Relaxed crystal structures

Zr12Al8N3 (R32), relaxed in r2SCAN:
{"group": "R32", "cell": {"a": 10.447, "c": 12.837}, "sites": [["Zr", "9d", 0.8333, 0, 0], ["Zr", "9e", 0.4226, 0, 0.5], ["Zr", "18f", 0.0538, 0.1977, 0.6147], ["Al", "6c", 0, 0, 0.2014], ["Al", "18f", 0.0437, 0.5929, 0.8985], ["N", "9d", 0.2485, 0, 0]]}

Zr3Al2N (P4132), relaxed in r2SCANh:
{"group": "P4_132", "cell": {"a": 7.374}, "sites": [["Zr", "12d", 0.125, 0.2077, 0.4577], ["Al", "8c", 0.0732, 0.0732, 0.0732], ["N", "4a", 0.375, 0.375, 0.375]]}

Zr2SbN2 (P63/mmc), relaxed in r2SCAN:
{"group": "P6_3/mmc", "cell": {"a": 3.62, "c": 14.889}, "sites": [["Zr", "4f", "1/3", "2/3", 0.0882], ["N", "4f", "1/3", "2/3", 0.56], ["Sb", "2b", 0, 0, 0.25]]}
